Relaxed structures from a DFT study of the reaction Mo(C6H6)(CO)3* → Mo(C6H6)(CO)2* + CO* on Mo(110) precovered with 11.4 O per nm²

They can include metastable forms and reference structures, such as a clean host or a free molecule. Learned potentials proposed many of the starting structures, and made any amorphous part.

A slab (Mo100O20), relaxed in rev-vdW-DF2 with the first 50 atoms held:
120
Lattice="13.6343 0 0 -4.5448 12.8545 0 0 0 25" pbc="T T F"
Mo 0 0 6
Mo 2.727 0 6
Mo 5.454 0 6
Mo 8.181 0 6
Mo 10.907 0 6
Mo -0.909 2.571 6
Mo 1.818 2.571 6
Mo 4.545 2.571 6
Mo 7.272 2.571 6
Mo 9.998 2.571 6
Mo -1.818 5.142 6
Mo 0.909 5.142 6
Mo 3.636 5.142 6
Mo 6.363 5.142 6
Mo 9.089 5.142 6
Mo -2.727 7.713 6
Mo 0 7.713 6
Mo 2.727 7.713 6
Mo 5.454 7.713 6
Mo 8.181 7.713 6
Mo -3.636 10.284 6
Mo -0.909 10.284 6
Mo 1.818 10.284 6
Mo 4.545 10.284 6
Mo 7.272 10.284 6
Mo 0.909 1.286 8.226
Mo 3.636 1.286 8.226
Mo 6.363 1.286 8.226
Mo 9.089 1.286 8.226
Mo 11.816 1.286 8.226
Mo 0 3.856 8.226
Mo 2.727 3.856 8.226
Mo 5.454 3.856 8.226
Mo 8.181 3.856 8.226
Mo 10.907 3.856 8.226
Mo -0.909 6.427 8.226
Mo 1.818 6.427 8.226
Mo 4.545 6.427 8.226
Mo 7.272 6.427 8.226
Mo 9.999 6.427 8.226
Mo -1.818 8.998 8.226
Mo 0.909 8.998 8.226
Mo 3.636 8.998 8.226
Mo 6.363 8.998 8.226
Mo 9.089 8.998 8.226
Mo -2.727 11.569 8.226
Mo 0 11.569 8.226
Mo 2.727 11.569 8.226
Mo 5.454 11.569 8.226
Mo 8.181 11.569 8.226
Mo 1.827 2.593 10.444
Mo 9.147 5.124 10.447
Mo -1.812 5.178 10.421
Mo -2.719 7.756 10.404
Mo 4.573 10.193 10.447
Mo 7.281 10.25 10.416
Mo 3.672 12.768 10.45
Mo 2.727 0.009 10.475
Mo 13.619 0.035 10.467
Mo 4.571 2.544 10.467
Mo 7.318 2.503 10.463
Mo 10.049 2.544 10.455
Mo -0.917 2.598 10.48
Mo 0.904 5.142 10.48
Mo 3.661 5.108 10.466
Mo 6.425 5.077 10.472
Mo 5.486 7.63 10.468
Mo -0.004 7.718 10.476
Mo 2.736 7.668 10.463
Mo 8.219 7.703 10.463
Mo 1.826 10.245 10.465
Mo -0.918 10.289 10.484
Mo 9.969 10.327 10.455
Mo 0.924 12.82 10.469
Mo 6.415 12.821 10.489
Mo 7.444 6.137 12.637
Mo 10.085 6.635 12.621
Mo 9.081 9.11 12.572
Mo 9.187 0.87 12.654
Mo 6.477 1.114 12.723
Mo 3.738 1.28 12.722
Mo 0.979 1.462 12.667
Mo 8.323 3.451 12.67
Mo 5.595 3.7 12.729
Mo 2.828 3.833 12.715
Mo 0.003 4.028 12.674
Mo 10.926 4.128 12.662
Mo 4.658 6.236 12.718
Mo 1.916 6.411 12.722
Mo -0.906 6.601 12.665
Mo 6.428 8.621 12.704
Mo 3.731 8.813 12.712
Mo 1.005 8.989 12.714
Mo -1.837 9.145 12.68
Mo 5.585 11.146 12.668
Mo 2.843 11.388 12.718
Mo 0.103 11.556 12.722
Mo -2.696 11.705 12.655
Mo 11.742 1.585 12.831
Mo 8.22 11.838 12.796
O 9.135 5.155 13.645
O 7.492 10.142 13.628
O 10.102 2.526 13.666
O 6.178 12.783 13.719
O 13.167 0.64 13.833
O 7.79 0.145 13.918
O 5.027 0.316 13.922
O 2.244 0.435 13.854
O 6.917 2.735 13.916
O 4.134 2.9 13.915
O 1.299 3.087 13.877
O 6.07 5.343 13.876
O 3.21 5.458 13.922
O 0.385 5.624 13.86
O 5.09 7.861 13.919
O 2.29 8.034 13.921
O -0.514 8.195 13.855
O 4.164 10.426 13.902
O 1.392 10.607 13.92
O -1.417 10.744 13.859
